Relaxed surfaces of AuI (P42/ncm)

Miller indices refer to the conventional cell with roughly a = 4.4 Å, c = 14.0 Å. A slab's termination, or an adsorbate's site, needn't be the most stable one. Unless it was free, the lattice is the bulk crystal's, which may come from another functional.

A (001) slab (4 Au and 4 I atoms), relaxed in r2SCAN:
8
Lattice="4.3817 0 0 0 4.3817 0 0 0 25.7177" pbc="T T F"
I 3.286 3.286 7.139
Au 0.001 0.001 9.254
Au 2.19 2.19 9.254
I 1.095 1.095 11.371
I 3.286 3.286 14.347
Au 4.38 2.192 16.464
Au 2.192 4.38 16.464
I 1.095 1.095 18.578

A (102) slab (24 Au and 24 I atoms), relaxed in r2SCAN with the first 20 atoms held:
48
Lattice="8.7634 0 0 0 16.8666 0 0 0 25.5115" pbc="T T F"
Au 2.191 6.157 10.884
Au 6.573 6.157 10.884
Au 0 14.59 10.884
Au 4.382 14.59 10.884
I 3.286 2.641 12.592
I 7.668 2.641 12.592
I 3.286 11.075 12.592
I 7.668 11.075 12.592
Au 0 5.018 12.756
Au 4.382 5.018 12.756
Au 2.191 13.452 12.756
Au 6.573 13.452 12.756
I 1.095 7.396 12.919
I 5.477 7.396 12.919
I 1.095 15.829 12.919
I 5.477 15.829 12.919
Au 2.191 3.88 14.628
Au 6.573 3.88 14.628
Au 0 12.313 14.628
Au 4.382 12.313 14.628
I 5.227 1.123 8.411
I 5.727 9.556 8.411
I 7.656 4.856 8.841
I 3.269 5.002 8.81
Au 4.705 7.174 8.847
I 3.298 13.29 8.841
I 7.686 13.435 8.81
Au 6.249 15.607 8.847
Au 7.77 1.185 8.853
Au 3.184 9.618 8.853
I 1.537 1.29 9.177
Au 8.747 7.214 9.196
I 0.654 9.723 9.177
Au 2.207 15.648 9.196
I 8.061 0.249 16.305
Au 8.737 2.751 16.316
I 2.894 8.683 16.305
Au 2.217 11.184 16.316
Au 4.151 2.98 16.639
Au 6.803 11.413 16.639
Au 5.546 0.459 16.681
I 1.092 5.08 16.708
I 5.564 5.17 16.668
Au 5.408 8.892 16.681
I 1.098 13.514 16.708
I 5.391 13.604 16.668
I 3.018 0.653 17.146
I 7.936 9.087 17.146

A (101) slab (24 Au and 24 I atoms), relaxed in r2SCAN with the first 20 atoms held:
48
Lattice="8.7634 0 0 0 15.0627 0 0 0 26.8566" pbc="T T F"
Au 2.191 5.619 11.332
Au 6.573 5.619 11.332
Au 2.191 13.151 11.332
Au 6.573 13.151 11.332
I 3.286 10.808 11.765
I 7.668 10.808 11.765
I 1.095 7.325 12.996
I 5.477 7.325 12.996
Au 0 4.982 13.428
Au 4.382 4.982 13.428
Au 0 12.513 13.428
Au 4.382 12.513 13.428
I 3.286 2.639 13.861
I 7.668 2.639 13.861
I 1.095 14.219 15.092
I 5.477 14.219 15.092
Au 2.191 4.345 15.524
Au 6.573 4.345 15.524
Au 2.191 11.876 15.524
Au 6.573 11.876 15.524
I 7.544 12.786 7.204
I 3.822 11.909 7.541
Au 1.31 12.348 7.452
I 5.737 8.031 8.071
Au 3.205 8.386 8.461
I 0.687 8.714 8.753
Au 4.572 5.952 9.18
Au 8.56 13.992 9.304
Au 0.011 6.292 9.409
Au 4.424 13.637 9.38
I 7.669 3.923 9.635
I 3.181 3.82 9.706
I 1.142 0.449 10.936
I 5.479 0.452 10.87
I 7.621 9.515 15.92
I 3.284 9.512 15.986
I 1.094 6.041 17.222
I 5.583 6.145 17.15
Au 8.752 3.672 17.448
Au 4.34 11.39 17.477
Au 0.203 11.035 17.552
Au 4.191 4.012 17.677
I 8.076 1.25 18.103
Au 5.559 1.579 18.396
I 3.027 1.933 18.786
I 4.941 13.118 19.316
Au 7.454 12.679 19.405
I 1.219 12.241 19.653

A (100) slab (24 Au and 24 I atoms), relaxed in r2SCAN with the first 20 atoms held:
48
Lattice="8.7634 0 0 0 14.4113 0 0 0 27.425" pbc="T T F"
Au 2.191 0 11.522
Au 6.573 0 11.522
Au 0 7.206 11.522
Au 4.382 7.206 11.522
I 3.286 5.09 12.617
I 7.668 5.09 12.617
I 3.286 12.295 12.617
I 7.668 12.295 12.617
Au 0 0 13.713
Au 4.382 0 13.713
Au 2.191 7.206 13.713
Au 6.573 7.206 13.713
I 1.095 2.116 14.808
I 5.477 2.116 14.808
I 1.095 9.322 14.808
I 5.477 9.322 14.808
Au 2.191 0 15.903
Au 6.573 0 15.903
Au 0 7.206 15.903
Au 4.382 7.206 15.903
I 3.516 5.695 7.688
I 7.438 12.9 7.688
Au 0.986 5.314 8.003
Au 1.204 12.519 8.003
I 7.239 4.9 8.17
I 3.715 12.106 8.17
Au 8.516 0.255 9.306
Au 2.438 7.46 9.306
Au 6.603 7.048 9.481
Au 4.351 14.254 9.481
I 1.144 2.141 10.432
I 5.395 2.062 10.393
I 1.047 9.347 10.432
I 5.56 9.268 10.393
I 3.241 5.149 17.016
I 7.649 5.071 17.02
I 3.305 12.277 17.02
I 7.713 12.355 17.016
Au 4.367 0.079 17.924
Au 6.587 7.284 17.924
Au 1.87 7.039 18.167
Au 0.32 14.245 18.167
I 5.005 2.231 19.226
I 5.95 9.436 19.226
Au 7.524 1.909 19.429
Au 3.43 9.115 19.429
I 1.297 1.637 19.805
I 0.894 8.842 19.805
